Relaxed structures: MoTeS on Mo0.5W0.5S2

In the stack, the two sheets are strained by up to about 3% to share a cell.

The stack (Mo21S45Te13W8), relaxed in r2SCAN+rVV10:
87
Lattice="12.3989 0 0 6.1994 10.7383 0 0 0 23.8321" pbc="T T F"
S 3.101 1.79 6.976
S 6.199 1.791 6.978
S 9.298 1.792 6.974
S 12.4 1.791 6.972
S 4.65 4.473 6.976
S 7.749 4.474 6.975
S 10.85 4.475 6.973
S 13.95 4.473 6.974
S 6.199 7.159 6.977
S 9.3 7.159 6.978
S 12.399 7.16 6.978
S 15.498 7.16 6.977
S 7.75 9.841 6.973
S 10.849 9.842 6.975
S 13.947 9.842 6.974
S 17.047 9.842 6.971
W 1.551 2.688 8.56
W 4.65 2.689 8.564
W 7.749 2.691 8.562
W 10.851 2.69 8.558
Mo 3.1 5.365 8.561
Mo 6.199 5.364 8.562
Mo 9.301 5.365 8.56
Mo 12.401 5.365 8.559
W 7.748 8.056 8.562
W 10.849 8.058 8.565
W 13.948 8.06 8.564
W 17.047 8.058 8.561
Mo 6.199 10.733 8.553
Mo 9.298 10.732 8.559
Mo 12.398 10.735 8.56
Mo 15.497 10.736 8.555
S 3.099 1.783 10.145
S 6.201 1.791 10.148
S 9.303 1.793 10.138
S 12.4 1.786 10.134
S 7.753 4.477 10.148
S 10.856 4.474 10.144
S 13.952 4.47 10.146
S 6.195 7.159 10.146
S 9.299 7.156 10.149
S 15.495 7.161 10.147
S 7.744 9.84 10.141
S 10.846 9.842 10.15
S 13.948 9.85 10.146
S 17.045 9.847 10.136
S 4.649 4.473 10.151
S 12.401 7.159 10.15
S 5.556 0.445 13.499
S 8.889 1.267 13.507
S 12.231 2.101 13.511
S 3.172 2.929 13.5
S 6.508 3.749 13.497
S 9.84 4.576 13.502
S 13.182 5.404 13.5
S 4.127 6.226 13.499
S 7.467 7.053 13.5
S 10.802 7.88 13.496
S 14.141 8.699 13.499
S 17.483 9.529 13.507
S 8.422 10.363 13.503
Mo 0.311 0.17 14.945
Mo 3.649 0.998 14.944
Mo 6.985 1.822 14.944
Mo 10.323 2.648 14.945
Mo 13.663 3.476 14.944
Mo 4.602 4.301 14.944
Mo 7.939 5.126 14.944
Mo 11.277 5.953 14.942
Mo 14.617 6.778 14.943
Mo 5.557 7.603 14.945
Mo 8.895 8.431 14.943
Mo 12.232 9.256 14.942
Mo 15.57 10.081 14.944
Te 5.556 0.445 16.8
Te 8.894 1.271 16.801
Te 12.232 2.098 16.801
Te 3.171 2.924 16.8
Te 6.509 3.749 16.8
Te 9.848 4.576 16.8
Te 13.186 5.402 16.8
Te 4.125 6.228 16.8
Te 7.463 7.054 16.8
Te 10.801 7.88 16.799
Te 14.14 8.706 16.8
Te 17.478 9.532 16.801
Te 8.417 10.358 16.801
